Relaxed structures from a DFT study of the reaction N-HfCl3* + NH3 → N-HfCl2(NH2)* + HCl (co-reactant's ligand exchange; following N-H* + HfCl4 → N-HfCl3* + HCl; the grafted Hf is bonded to one N and three NH2 of the surface) on β-Si3N4(0001) with 6.0 NH2 and 6.0 NH per nm²

They can include metastable forms and reference structures, such as a clean host or a free molecule. Learned potentials proposed many of the starting structures, and made any amorphous part.

A slab (Cl3H47HfN70Si45), relaxed in r2SCAN+rVV10 with the first 60 atoms held:
166
Lattice="13.1581 0 0 -6.5791 11.3953 0 0 0 25" pbc="T T F"
H 10.907 0.976 6
H 6.859 1.361 6
H 1.971 1.461 6
H 4.328 4.775 6
H 0.28 5.159 6
H 8.55 5.26 6
H -2.251 8.573 6
H 6.859 8.958 6
H 1.971 9.058 6
H 4.546 1.866 6.36
H -0.657 2.727 6.36
H 9.268 3.005 6.359
H -2.033 5.664 6.36
H 5.922 6.525 6.36
H 2.69 6.803 6.359
H 4.546 9.463 6.36
H -0.657 10.323 6.36
H -3.89 10.602 6.359
N 8.772 0 7.197
Si 10.487 0.212 7.197
Si 7.731 1.378 7.197
Si 1.52 2.207 7.197
N -0.203 2.392 7.197
N 4.609 2.426 7.197
N 8.752 2.779 7.197
N 2.193 3.798 7.197
Si 3.908 4.011 7.197
Si 1.152 5.177 7.197
Si 8.099 6.006 7.197
N -1.97 6.225 7.197
N 6.376 6.19 7.197
N 2.173 6.577 7.197
N -4.386 7.597 7.197
Si -2.672 7.809 7.197
Si 7.731 8.975 7.197
Si 1.52 9.804 7.197
N -0.203 9.989 7.197
N 4.609 10.023 7.197
N -4.406 10.375 7.197
N 4.386 0 8.649
N 10.985 1.02 8.649
N 1.97 1.372 8.649
N 6.782 1.406 8.649
Si 5.059 1.591 8.649
Si -1.152 2.42 8.649
Si 9.251 3.586 8.649
N -2.193 3.798 8.649
N 4.406 4.818 8.649
N 0.203 5.205 8.649
N 8.549 5.171 8.649
Si -1.52 5.39 8.649
Si 5.427 6.218 8.649
Si 2.672 7.384 8.649
N 4.386 7.597 8.649
N -2.173 8.617 8.649
N 1.97 8.969 8.649
N 6.782 9.003 8.649
Si 5.059 9.188 8.649
Si -1.152 10.017 8.649
Si -3.908 11.183 8.649
N 8.776 0.005 10.114
Si 10.497 0.204 10.102
Si 7.739 1.39 10.096
Si 1.506 2.212 10.106
N -0.222 2.402 10.101
N 4.614 2.415 10.096
N 8.757 2.795 10.104
N 2.191 3.8 10.122
Si 3.911 4.001 10.102
Si 1.154 5.185 10.104
Si 8.087 6.005 10.102
N -1.96 6.216 10.104
N 6.361 6.18 10.095
N 2.185 6.58 10.091
N -4.384 7.593 10.111
Si -2.668 7.802 10.093
Si 7.735 8.976 10.097
Si 1.511 9.812 10.08
N -0.213 9.998 10.1
N 4.617 10.01 10.097
N -4.405 10.386 10.097
N 6.782 1.39 11.546
Si 2.679 7.384 11.547
N -2.192 8.638 11.53
N 2.005 8.97 11.506
N 6.785 8.956 11.537
Si 5.079 9.165 11.546
N 4.377 0.003 11.643
N 10.993 1.012 11.553
N 1.958 1.396 11.57
Si 5.064 1.58 11.55
Si -1.173 2.427 11.564
Si 9.229 3.604 11.577
N 4.417 4.79 11.561
N 0.214 5.224 11.562
N 8.534 5.181 11.559
Si -1.505 5.411 11.582
Si 5.428 6.193 11.564
Si -1.149 10.02 11.58
Si -3.925 11.202 11.555
N 10.951 3.818 11.681
N 4.392 7.579 11.655
Si 1.536 9.818 12.915
N 4.605 10.056 12.93
N -4.477 10.363 12.935
Si 10.496 0.225 13.014
Si 7.722 1.319 12.992
Si 1.507 2.238 13.026
N -0.186 2.432 12.96
N 4.566 2.442 12.951
N 8.695 2.727 12.96
Si 3.896 4.024 13.027
Si 1.141 5.176 13.031
Si 8.127 6.017 13.023
N 6.428 6.193 12.951
N -1.967 6.323 12.972
N 2.162 6.554 12.952
Si -2.692 7.864 12.978
Si 7.707 8.965 13.009
N -0.158 9.963 12.964
N 2.195 3.811 13.138
N -4.386 7.613 13.116
N 2.218 11.378 13.089
H -0.51 3.145 13.617
H 2.924 6.485 13.628
H 4.276 1.801 13.682
H 9.439 2.694 13.657
H -2.346 5.699 13.685
H 6.067 6.834 13.656
H 4.454 9.447 13.724
H -4.617 11.04 13.699
H -2.951 9.742 14.076
N -2.323 8.961 14.333
N 6.763 1.083 14.444
N 10.846 1.099 14.449
N 4.317 4.917 14.439
N 0.166 5.067 14.446
N 8.725 5.248 14.442
N 1.816 1.33 14.463
H 1.615 8.059 14.506
N 6.779 8.898 14.465
N 1.715 9.069 14.478
H 11.783 1.413 14.641
H 5.999 1.735 14.576
H 5.296 5.087 14.619
H 8.396 4.326 14.682
H -0.381 5.872 14.721
H 6.253 9.723 14.719
H 2.67 1.357 15.003
Hf -0.418 10.035 15.043
H 1.029 1.214 15.084
H -2.781 8.573 15.164
H 7.36 8.605 15.246
H 2.392 9.386 15.159
H 10.34 0.829 15.283
H 7.35 1.137 15.278
H 3.835 4.631 15.28
H 0.676 4.724 15.25
H 8.789 5.849 15.253
Cl -2.205 11.385 16.114
Cl -0.468 7.963 16.391
Cl 1.157 10.9 16.837
N -3.892 8.295 16.987
H -3.797 9.295 17.14
H -3.004 7.901 17.288
H -4.59 7.966 17.645

A slab (Cl3H47HfN70Si45), relaxed in r2SCAN+rVV10 with the first 60 atoms held:
166
Lattice="13.1581 0 0 -6.5791 11.3953 0 0 0 25" pbc="T T F"
H 10.907 0.976 6
H 6.859 1.361 6
H 1.971 1.461 6
H 4.328 4.775 6
H 0.28 5.159 6
H 8.55 5.26 6
H -2.251 8.573 6
H 6.859 8.958 6
H 1.971 9.058 6
H 4.546 1.866 6.36
H -0.657 2.727 6.36
H 9.268 3.005 6.359
H -2.033 5.664 6.36
H 5.922 6.525 6.36
H 2.69 6.803 6.359
H 4.546 9.463 6.36
H -0.657 10.323 6.36
H -3.89 10.602 6.359
N 8.772 0 7.197
Si 10.487 0.212 7.197
Si 7.731 1.378 7.197
Si 1.52 2.207 7.197
N -0.203 2.392 7.197
N 4.609 2.426 7.197
N 8.752 2.779 7.197
N 2.193 3.798 7.197
Si 3.908 4.011 7.197
Si 1.152 5.177 7.197
Si 8.099 6.006 7.197
N -1.97 6.225 7.197
N 6.376 6.19 7.197
N 2.173 6.577 7.197
N -4.386 7.597 7.197
Si -2.672 7.809 7.197
Si 7.731 8.975 7.197
Si 1.52 9.804 7.197
N -0.203 9.989 7.197
N 4.609 10.023 7.197
N -4.406 10.375 7.197
N 4.386 0 8.649
N 10.985 1.02 8.649
N 1.97 1.372 8.649
N 6.782 1.406 8.649
Si 5.059 1.591 8.649
Si -1.152 2.42 8.649
Si 9.251 3.586 8.649
N -2.193 3.798 8.649
N 4.406 4.818 8.649
N 0.203 5.205 8.649
N 8.549 5.171 8.649
Si -1.52 5.39 8.649
Si 5.427 6.218 8.649
Si 2.672 7.384 8.649
N 4.386 7.597 8.649
N -2.173 8.617 8.649
N 1.97 8.969 8.649
N 6.782 9.003 8.649
Si 5.059 9.188 8.649
Si -1.152 10.017 8.649
Si -3.908 11.183 8.649
N 8.772 0.002 10.114
Si 10.494 0.201 10.101
Si 7.737 1.389 10.095
Si 1.502 2.21 10.103
N -0.224 2.401 10.096
N 4.615 2.415 10.093
N 8.753 2.794 10.103
N 2.191 3.799 10.125
Si 3.911 4.001 10.102
Si 1.155 5.185 10.104
Si 8.088 6.005 10.104
N -1.961 6.214 10.1
N 6.363 6.187 10.095
N 2.187 6.58 10.091
N -4.381 7.595 10.122
Si -2.663 7.802 10.098
Si 7.741 8.983 10.102
Si 1.507 9.81 10.08
N -0.217 9.995 10.106
N 4.621 10.01 10.099
N -4.401 10.39 10.098
N 6.78 1.394 11.543
Si 2.684 7.384 11.547
N -2.174 8.624 11.544
N 2.004 8.968 11.507
N 4.38 0.005 11.649
N 10.985 1.007 11.551
N 1.946 1.387 11.558
Si 5.061 1.586 11.551
Si -1.176 2.417 11.556
Si 9.224 3.597 11.578
N 4.416 4.795 11.559
N 0.213 5.218 11.559
N 8.528 5.176 11.563
Si -1.507 5.392 11.569
Si 5.428 6.196 11.563
N 6.803 9.004 11.557
Si 5.087 9.175 11.553
Si -1.147 10.019 11.593
Si -3.917 11.209 11.554
N 10.946 3.805 11.669
N 4.399 7.587 11.654
N -0.182 2.413 12.938
N 6.427 6.205 12.949
N 2.164 6.545 12.945
Si 1.542 9.815 12.917
N 4.601 10.057 12.936
N -4.417 10.335 12.935
Si 10.499 0.227 13.02
Si 7.717 1.312 12.988
Si 1.509 2.222 13.022
N 4.552 2.438 12.95
N 8.694 2.72 12.966
Si 3.893 4.024 13.023
Si 1.139 5.169 13.029
Si 8.123 6.011 13.028
N -1.989 6.287 12.951
Si -2.695 7.84 12.979
Si 7.722 8.967 13.029
N -0.153 9.978 12.979
N -4.387 7.606 13.137
N 2.217 11.378 13.096
N 2.19 3.804 13.159
H 4.062 1.803 13.584
H -0.533 3.059 13.643
H 2.924 6.478 13.625
H 9.449 2.676 13.652
H -2.387 5.661 13.651
H 6.069 6.849 13.651
H 4.458 9.448 13.732
H -3.85 10.57 13.741
N 6.694 1.096 14.41
N 2.023 1.428 14.445
H 5.867 1.688 14.374
N 4.321 4.932 14.426
N 0.164 5.08 14.447
N 8.712 5.229 14.445
N 10.854 1.096 14.457
H 1.603 8.055 14.505
N -2.17 8.675 14.458
N 6.793 8.904 14.482
N 1.724 9.063 14.479
H 5.301 5.102 14.595
H 1.667 0.532 14.732
H 11.808 1.322 14.693
H 8.389 4.299 14.663
H -0.419 5.868 14.686
H 6.259 9.726 14.727
H -2.991 8.985 14.977
H -1.803 7.935 15.066
H 2.422 9.359 15.148
Hf -0.359 10.138 15.063
H 2.308 1.979 15.239
H 10.308 0.837 15.269
H 7.201 1.321 15.266
H 3.853 4.643 15.274
H 0.668 4.771 15.268
H 8.724 5.82 15.267
H 7.367 8.616 15.273
Cl -2.249 11.299 16.085
Cl -0.312 8.184 16.66
Cl 1.287 11.076 16.737
N -4.133 8.45 16.996
H -3.794 9.398 17.142
H -3.346 7.858 17.247
H 8.318 8.29 17.706

A slab (Cl3H47HfN70Si45), relaxed in r2SCAN+rVV10 with the first 60 atoms held:
166
Lattice="13.1581 0 0 -6.5791 11.3953 0 0 0 25" pbc="T T F"
H 10.907 0.976 6
H 6.859 1.361 6
H 1.971 1.461 6
H 4.328 4.775 6
H 0.28 5.159 6
H 8.55 5.26 6
H -2.251 8.573 6
H 6.859 8.958 6
H 1.971 9.058 6
H 4.546 1.866 6.36
H -0.657 2.727 6.36
H 9.268 3.005 6.359
H -2.033 5.664 6.36
H 5.922 6.525 6.36
H 2.69 6.803 6.359
H 4.546 9.463 6.36
H -0.657 10.323 6.36
H -3.89 10.602 6.359
N 8.772 0 7.197
Si 10.487 0.212 7.197
Si 7.731 1.378 7.197
Si 1.52 2.207 7.197
N -0.203 2.392 7.197
N 4.609 2.426 7.197
N 8.752 2.779 7.197
N 2.193 3.798 7.197
Si 3.908 4.011 7.197
Si 1.152 5.177 7.197
Si 8.099 6.006 7.197
N -1.97 6.225 7.197
N 6.376 6.19 7.197
N 2.173 6.577 7.197
N -4.386 7.597 7.197
Si -2.672 7.809 7.197
Si 7.731 8.975 7.197
Si 1.52 9.804 7.197
N -0.203 9.989 7.197
N 4.609 10.023 7.197
N -4.406 10.375 7.197
N 4.386 0 8.649
N 10.985 1.02 8.649
N 1.97 1.372 8.649
N 6.782 1.406 8.649
Si 5.059 1.591 8.649
Si -1.152 2.42 8.649
Si 9.251 3.586 8.649
N -2.193 3.798 8.649
N 4.406 4.818 8.649
N 0.203 5.205 8.649
N 8.549 5.171 8.649
Si -1.52 5.39 8.649
Si 5.427 6.218 8.649
Si 2.672 7.384 8.649
N 4.386 7.597 8.649
N -2.173 8.617 8.649
N 1.97 8.969 8.649
N 6.782 9.003 8.649
Si 5.059 9.188 8.649
Si -1.152 10.017 8.649
Si -3.908 11.183 8.649
N 8.772 0.003 10.113
Si 10.494 0.202 10.1
Si 7.737 1.389 10.095
Si 1.503 2.211 10.102
N -0.223 2.403 10.097
N 4.614 2.414 10.093
N 8.753 2.796 10.104
N 2.191 3.799 10.119
Si 3.91 4 10.101
Si 1.155 5.184 10.104
Si 8.088 6.005 10.104
N -1.961 6.215 10.102
N 6.364 6.188 10.095
N 2.187 6.58 10.091
N -4.381 7.595 10.125
Si -2.663 7.803 10.1
Si 7.741 8.981 10.1
Si 1.507 9.81 10.079
N -0.218 9.991 10.107
N 4.623 10.012 10.098
N -4.4 10.387 10.098
N 10.986 1.011 11.549
N 6.779 1.392 11.543
Si 2.685 7.383 11.547
N 2.009 8.969 11.502
Si 5.086 9.174 11.55
N 1.949 1.387 11.556
Si 5.059 1.585 11.553
Si -1.173 2.42 11.557
Si 9.226 3.599 11.578
N 4.417 4.795 11.554
N 0.212 5.221 11.559
N 8.529 5.178 11.564
Si -1.505 5.397 11.573
Si 5.426 6.194 11.56
N -2.182 8.625 11.55
N 6.802 8.996 11.554
Si -1.147 10.016 11.597
Si -3.918 11.209 11.553
N 4.38 0.002 11.653
N 10.947 3.809 11.674
N 4.4 7.587 11.653
N -0.181 2.408 12.942
N 6.423 6.199 12.948
N 2.164 6.55 12.948
Si 1.551 9.817 12.909
N 4.601 10.06 12.931
N -4.435 10.343 12.935
Si 10.499 0.231 13.015
Si 7.715 1.312 12.988
Si 1.513 2.226 13.02
N 4.557 2.439 12.95
N 8.693 2.719 12.965
Si 3.896 4.026 13.022
Si 1.143 5.169 13.028
Si 8.118 6.007 13.031
N -1.985 6.295 12.959
Si -2.698 7.842 12.988
Si 7.717 8.968 13.026
N -0.146 9.965 12.98
N 2.192 3.806 13.127
N 2.219 11.382 13.091
N 8.764 7.604 13.159
H 4.069 1.809 13.59
H 9.452 2.669 13.647
H -0.522 3.067 13.641
H 2.922 6.472 13.63
H -2.358 5.663 13.668
H 6.043 6.818 13.659
H 4.441 9.448 13.721
H -3.956 10.671 13.765
N 6.7 1.086 14.414
H 5.869 1.673 14.386
N 4.299 4.916 14.441
N 8.702 5.205 14.438
N 10.854 1.098 14.454
N 2.043 1.463 14.456
N 0.179 5.065 14.451
H 1.646 8.066 14.509
N -2.194 8.702 14.463
N 6.76 8.924 14.465
N 1.758 9.074 14.47
H 8.389 4.266 14.628
H 5.282 5.063 14.621
H 11.804 1.346 14.681
H -0.361 5.872 14.731
H 6.236 9.749 14.717
H 1.622 0.624 14.82
H -2.986 9.189 14.873
H 2.453 9.387 15.135
Hf -0.335 10.101 15.063
H 2.355 2.074 15.201
H 0.707 4.728 15.248
H -1.956 7.988 15.158
H 10.314 0.839 15.27
H 7.21 1.306 15.269
H 3.846 4.514 15.26
H 8.744 5.76 15.28
H 7.233 8.545 15.274
Cl -2.231 11.245 16.118
Cl -0.252 8.107 16.578
Cl 1.285 11.055 16.754
H 3.813 2.232 16.985
N 3.315 3.119 17.021
H 2.497 2.956 17.599
H 3.903 3.751 17.553

A slab (Cl3H47HfN70Si45), relaxed in r2SCAN+rVV10 with the first 60 atoms held:
166
Lattice="13.1581 0 0 -6.5791 11.3953 0 0 0 25" pbc="T T F"
H 10.907 0.976 6
H 6.859 1.361 6
H 1.971 1.461 6
H 4.328 4.775 6
H 0.28 5.159 6
H 8.55 5.26 6
H -2.251 8.573 6
H 6.859 8.958 6
H 1.971 9.058 6
H 4.546 1.866 6.36
H -0.657 2.727 6.36
H 9.268 3.005 6.359
H -2.033 5.664 6.36
H 5.922 6.525 6.36
H 2.69 6.803 6.359
H 4.546 9.463 6.36
H -0.657 10.323 6.36
H -3.89 10.602 6.359
N 8.772 0 7.197
Si 10.487 0.212 7.197
Si 7.731 1.378 7.197
Si 1.52 2.207 7.197
N -0.203 2.392 7.197
N 4.609 2.426 7.197
N 8.752 2.779 7.197
N 2.193 3.798 7.197
Si 3.908 4.011 7.197
Si 1.152 5.177 7.197
Si 8.099 6.006 7.197
N -1.97 6.225 7.197
N 6.376 6.19 7.197
N 2.173 6.577 7.197
N -4.386 7.597 7.197
Si -2.672 7.809 7.197
Si 7.731 8.975 7.197
Si 1.52 9.804 7.197
N -0.203 9.989 7.197
N 4.609 10.023 7.197
N -4.406 10.375 7.197
N 4.386 0 8.649
N 10.985 1.02 8.649
N 1.97 1.372 8.649
N 6.782 1.406 8.649
Si 5.059 1.591 8.649
Si -1.152 2.42 8.649
Si 9.251 3.586 8.649
N -2.193 3.798 8.649
N 4.406 4.818 8.649
N 0.203 5.205 8.649
N 8.549 5.171 8.649
Si -1.52 5.39 8.649
Si 5.427 6.218 8.649
Si 2.672 7.384 8.649
N 4.386 7.597 8.649
N -2.173 8.617 8.649
N 1.97 8.969 8.649
N 6.782 9.003 8.649
Si 5.059 9.188 8.649
Si -1.152 10.017 8.649
Si -3.908 11.183 8.649
N 8.775 0.005 10.115
Si 10.496 0.203 10.102
Si 7.738 1.39 10.096
Si 1.506 2.212 10.106
N -0.222 2.403 10.101
N 4.615 2.415 10.096
N 8.756 2.796 10.104
N 2.191 3.8 10.122
Si 3.911 4.001 10.102
Si 1.154 5.185 10.105
Si 8.087 6.005 10.102
N -1.959 6.217 10.104
N 6.361 6.18 10.095
N 2.185 6.58 10.091
N -4.383 7.593 10.111
Si -2.668 7.802 10.093
Si 7.736 8.976 10.097
Si 1.511 9.811 10.08
N -0.213 9.998 10.1
N 4.617 10.01 10.098
N -4.405 10.386 10.098
N 6.782 1.39 11.546
Si 2.679 7.384 11.548
N -2.191 8.638 11.53
N 2.006 8.97 11.506
N 6.785 8.957 11.538
Si 5.079 9.165 11.546
N 4.377 0.003 11.643
N 10.992 1.013 11.552
N 1.957 1.396 11.57
Si 5.064 1.58 11.55
Si -1.173 2.426 11.562
Si 9.229 3.604 11.578
N 4.417 4.789 11.561
N 0.214 5.222 11.562
N 8.534 5.181 11.559
Si -1.505 5.41 11.582
Si 5.429 6.193 11.564
Si -1.148 10.02 11.58
Si -3.925 11.204 11.555
N 10.951 3.818 11.681
N 4.392 7.579 11.656
Si 1.537 9.818 12.914
N 4.607 10.057 12.93
N -4.476 10.362 12.934
Si 10.497 0.225 13.014
Si 7.721 1.318 12.992
Si 1.505 2.237 13.027
N -0.187 2.428 12.959
N 4.566 2.441 12.951
N 8.694 2.727 12.961
Si 3.896 4.023 13.027
Si 1.141 5.175 13.031
Si 8.128 6.018 13.024
N 6.428 6.193 12.951
N -1.967 6.323 12.972
N 2.162 6.552 12.952
Si -2.691 7.864 12.978
Si 7.707 8.965 13.01
N -0.158 9.964 12.964
N 2.195 3.81 13.14
N -4.385 7.614 13.116
N 2.219 11.378 13.089
H -0.514 3.135 13.619
H 2.924 6.484 13.628
H 4.266 1.798 13.676
H 9.439 2.694 13.657
H -2.345 5.699 13.686
H 6.067 6.832 13.657
H 4.457 9.449 13.725
H -4.599 11.036 13.703
H -2.946 9.742 14.078
N -2.321 8.96 14.334
N 6.761 1.082 14.443
N 4.317 4.918 14.438
N 0.167 5.065 14.447
N 8.725 5.249 14.443
N 10.845 1.098 14.451
N 1.816 1.338 14.468
H 1.615 8.059 14.505
N 6.78 8.897 14.466
N 1.716 9.069 14.478
H 5.992 1.729 14.567
H 5.295 5.086 14.62
H 11.779 1.415 14.651
H 8.397 4.328 14.686
H -0.378 5.871 14.724
H 6.253 9.72 14.724
H 2.654 1.382 15.03
Hf -0.415 10.037 15.043
H 1.02 1.147 15.056
H -2.779 8.571 15.165
H 7.357 8.597 15.247
H 2.393 9.385 15.159
H 10.331 0.833 15.281
H 7.343 1.144 15.279
H 3.833 4.635 15.279
H 0.674 4.717 15.25
H 8.792 5.852 15.253
Cl -2.205 11.382 16.115
Cl -0.463 7.964 16.394
Cl 1.162 10.902 16.835
N -3.878 8.269 16.988
H -3.792 9.269 17.148
H -2.982 7.883 17.276
H -4.565 7.928 17.651

A slab (Cl2H46HfN70Si45), relaxed in r2SCAN+rVV10 with the first 60 atoms held:
164
Lattice="13.1581 0 0 -6.5791 11.3953 0 0 0 25" pbc="T T F"
H 10.907 0.976 6
H 6.859 1.361 6
H 1.971 1.461 6
H 4.328 4.775 6
H 0.28 5.159 6
H 8.55 5.26 6
H -2.251 8.573 6
H 6.859 8.958 6
H 1.971 9.058 6
H 4.546 1.866 6.36
H -0.657 2.727 6.36
H 9.268 3.005 6.359
H -2.033 5.664 6.36
H 5.922 6.525 6.36
H 2.69 6.803 6.359
H 4.546 9.463 6.36
H -0.657 10.323 6.36
H -3.89 10.602 6.359
N 8.772 0 7.197
Si 10.487 0.212 7.197
Si 7.731 1.378 7.197
Si 1.52 2.207 7.197
N -0.203 2.392 7.197
N 4.609 2.426 7.197
N 8.752 2.779 7.197
N 2.193 3.798 7.197
Si 3.908 4.011 7.197
Si 1.152 5.177 7.197
Si 8.099 6.006 7.197
N -1.97 6.225 7.197
N 6.376 6.19 7.197
N 2.173 6.577 7.197
N -4.386 7.597 7.197
Si -2.672 7.809 7.197
Si 7.731 8.975 7.197
Si 1.52 9.804 7.197
N -0.203 9.989 7.197
N 4.609 10.023 7.197
N -4.406 10.375 7.197
N 4.386 0 8.649
N 10.985 1.02 8.649
N 1.97 1.372 8.649
N 6.782 1.406 8.649
Si 5.059 1.591 8.649
Si -1.152 2.42 8.649
Si 9.251 3.586 8.649
N -2.193 3.798 8.649
N 4.406 4.818 8.649
N 0.203 5.205 8.649
N 8.549 5.171 8.649
Si -1.52 5.39 8.649
Si 5.427 6.218 8.649
Si 2.672 7.384 8.649
N 4.386 7.597 8.649
N -2.173 8.617 8.649
N 1.97 8.969 8.649
N 6.782 9.003 8.649
Si 5.059 9.188 8.649
Si -1.152 10.017 8.649
Si -3.908 11.183 8.649
N 8.777 0.005 10.114
Si 10.497 0.205 10.102
Si 7.74 1.389 10.095
Si 1.508 2.21 10.107
N -0.219 2.402 10.102
N 4.613 2.415 10.095
N 8.76 2.795 10.102
N 2.191 3.799 10.125
Si 3.91 4.001 10.103
Si 1.154 5.186 10.106
Si 8.085 6.003 10.102
N -1.959 6.218 10.104
N 6.36 6.178 10.096
N 2.184 6.581 10.092
N 8.774 7.591 10.115
Si -2.669 7.803 10.093
Si 7.735 8.975 10.094
Si 1.511 9.811 10.085
N -0.215 9.995 10.099
N 4.616 10.011 10.094
N -4.405 10.383 10.097
N 6.783 1.395 11.544
Si 5.064 1.58 11.55
N -2.202 8.642 11.534
N 6.778 8.948 11.529
N 2.001 8.974 11.515
Si 5.072 9.162 11.541
N 4.376 0.002 11.636
N 11.002 1.013 11.552
N 1.961 1.388 11.57
Si -1.163 2.426 11.569
Si 9.238 3.603 11.573
N 4.412 4.789 11.562
N 0.215 5.226 11.564
N 8.535 5.178 11.557
Si -1.502 5.412 11.581
Si 5.422 6.191 11.561
Si 2.672 7.389 11.551
Si -1.146 10.022 11.582
Si -3.922 11.194 11.557
N -2.199 3.819 11.682
N 4.387 7.578 11.654
N 4.57 2.444 12.949
N 6.423 6.188 12.948
Si 1.529 9.817 12.936
N 4.602 10.053 12.924
N -4.489 10.355 12.938
Si 10.497 0.223 13.009
Si 7.73 1.32 12.983
Si 1.524 2.23 13.024
N -0.171 2.438 12.965
N 8.711 2.723 12.953
Si 3.896 4.023 13.03
Si 1.142 5.181 13.034
Si 8.12 6.007 13.021
N -1.974 6.324 12.971
N 2.156 6.559 12.954
Si -2.701 7.863 12.977
Si 7.693 8.956 12.999
N -0.161 9.978 12.962
N 2.193 3.814 13.147
N 8.761 7.606 13.134
N 2.221 11.381 13.086
H 9.466 2.674 13.639
H -0.5 3.15 13.618
H 2.907 6.515 13.642
H 4.307 1.802 13.691
H -2.345 5.696 13.684
H 6.056 6.825 13.651
H 4.387 9.432 13.694
H -4.727 11.041 13.671
H -3.042 9.694 14.15
N -2.35 8.953 14.345
N 6.781 1.116 14.444
N 10.866 1.098 14.441
N 4.323 4.912 14.443
N 8.714 5.215 14.429
N 6.735 8.905 14.438
N 1.861 1.296 14.451
H 6.016 1.773 14.547
N 0.165 5.081 14.451
N 1.76 9.123 14.508
H 11.82 1.36 14.631
H 8.411 4.274 14.626
H 5.302 5.074 14.627
H 1.625 8.129 14.642
H -0.372 5.896 14.717
H 6.197 9.727 14.669
H 2.801 1.107 14.798
Hf -0.485 10.127 15.042
H 1.268 1.538 15.235
H -2.646 8.49 15.203
H 7.242 8.58 15.25
H 2.421 9.498 15.174
H 10.362 0.83 15.276
H 7.374 1.198 15.272
H 3.832 4.638 15.282
H 0.684 4.76 15.259
H 8.775 5.771 15.269
N -2.082 11.331 15.704
H -2.918 10.889 16.074
H 4.76 0.641 16.387
Cl -0.509 8.026 16.391
Cl 0.998 11.002 16.915

A slab (Cl2H46HfN70Si45), relaxed in r2SCAN+rVV10 with the first 60 atoms held:
164
Lattice="13.1581 0 0 -6.5791 11.3953 0 0 0 25" pbc="T T F"
H 10.907 0.976 6
H 6.859 1.361 6
H 1.971 1.461 6
H 4.328 4.775 6
H 0.28 5.159 6
H 8.55 5.26 6
H -2.251 8.573 6
H 6.859 8.958 6
H 1.971 9.058 6
H 4.546 1.866 6.36
H -0.657 2.727 6.36
H 9.268 3.005 6.359
H -2.033 5.664 6.36
H 5.922 6.525 6.36
H 2.69 6.803 6.359
H 4.546 9.463 6.36
H -0.657 10.323 6.36
H -3.89 10.602 6.359
N 8.772 0 7.197
Si 10.487 0.212 7.197
Si 7.731 1.378 7.197
Si 1.52 2.207 7.197
N -0.203 2.392 7.197
N 4.609 2.426 7.197
N 8.752 2.779 7.197
N 2.193 3.798 7.197
Si 3.908 4.011 7.197
Si 1.152 5.177 7.197
Si 8.099 6.006 7.197
N -1.97 6.225 7.197
N 6.376 6.19 7.197
N 2.173 6.577 7.197
N -4.386 7.597 7.197
Si -2.672 7.809 7.197
Si 7.731 8.975 7.197
Si 1.52 9.804 7.197
N -0.203 9.989 7.197
N 4.609 10.023 7.197
N -4.406 10.375 7.197
N 4.386 0 8.649
N 10.985 1.02 8.649
N 1.97 1.372 8.649
N 6.782 1.406 8.649
Si 5.059 1.591 8.649
Si -1.152 2.42 8.649
Si 9.251 3.586 8.649
N -2.193 3.798 8.649
N 4.406 4.818 8.649
N 0.203 5.205 8.649
N 8.549 5.171 8.649
Si -1.52 5.39 8.649
Si 5.427 6.218 8.649
Si 2.672 7.384 8.649
N 4.386 7.597 8.649
N -2.173 8.617 8.649
N 1.97 8.969 8.649
N 6.782 9.003 8.649
Si 5.059 9.188 8.649
Si -1.152 10.017 8.649
Si -3.908 11.183 8.649
N 8.772 0.001 10.116
Si 10.493 0.199 10.102
Si 7.737 1.388 10.093
Si 1.502 2.209 10.102
N -0.223 2.397 10.098
N 4.611 2.416 10.089
N 8.754 2.793 10.099
N 2.191 3.798 10.129
Si 3.91 4.002 10.101
Si 1.156 5.186 10.103
Si 8.09 6.005 10.104
N -1.962 6.213 10.099
N 6.364 6.189 10.095
N 2.188 6.58 10.092
N -4.38 7.595 10.129
Si -2.659 7.804 10.104
Si 7.741 8.982 10.101
Si 1.503 9.808 10.086
N -0.22 9.995 10.105
N 4.623 10.01 10.099
N -4.402 10.389 10.097
N 6.778 1.407 11.538
Si 5.06 1.585 11.543
Si 2.682 7.391 11.547
N 1.991 8.968 11.516
N 4.376 0.006 11.641
N 10.989 0.999 11.555
N 1.945 1.382 11.56
Si -1.175 2.409 11.558
Si 9.227 3.592 11.573
N 4.416 4.798 11.556
N 0.212 5.217 11.558
N 8.529 5.173 11.562
Si -1.508 5.382 11.561
Si 5.426 6.2 11.559
N -2.169 8.618 11.558
N 6.807 9.011 11.56
Si 5.087 9.179 11.555
Si -1.142 10.023 11.602
Si -3.915 11.204 11.552
N 10.949 3.796 11.662
N 4.399 7.591 11.653
N -0.18 2.414 12.944
N 4.536 2.439 12.937
N 6.429 6.209 12.944
N -2.001 6.258 12.947
N 2.171 6.537 12.938
Si 1.52 9.806 12.939
N 4.597 10.055 12.94
N -4.408 10.335 12.944
Si 10.488 0.224 13.024
Si 7.716 1.308 12.982
Si 1.511 2.224 13.013
N 8.706 2.708 12.955
Si 3.89 4.029 13.018
Si 1.138 5.172 13.026
Si 8.123 6.007 13.027
Si -2.678 7.821 12.995
Si 7.731 8.964 13.028
N -0.159 10.029 12.979
N 2.21 11.372 13.105
N 2.186 3.805 13.166
N -4.381 7.602 13.162
H 4.021 1.81 13.555
H 9.467 2.649 13.634
H -0.526 3.076 13.639
H -2.425 5.627 13.628
H 2.923 6.485 13.626
H 6.067 6.857 13.64
H 4.363 9.428 13.701
H -3.789 10.523 13.727
H 5.861 1.781 14.289
N 6.668 1.166 14.39
N 4.331 4.927 14.424
N 0.159 5.09 14.442
N 8.706 5.194 14.428
N 10.843 1.102 14.455
N 2.057 1.424 14.451
H 1.594 8.038 14.53
N -2.108 8.604 14.471
N 6.762 8.906 14.457
N 1.73 9.041 14.484
H 8.405 4.248 14.605
H 5.314 5.098 14.58
H -0.486 5.845 14.619
H 1.66 0.521 14.663
H 11.795 1.332 14.694
H 6.189 9.705 14.683
H -2.858 9.065 14.978
H -1.776 7.887 15.116
Hf -0.387 10.262 15.096
H 7.161 1.418 15.246
H 2.405 9.357 15.168
H 10.287 0.849 15.265
H 2.003 2.022 15.266
H 3.877 4.629 15.276
H 0.667 4.866 15.287
H 8.742 5.739 15.278
H 7.235 8.558 15.279
H 4.078 0.669 15.524
N -2.073 11.191 15.8
Cl 1.411 11.215 16.649
H -2.513 10.881 16.659
Cl -0.426 8.497 16.863
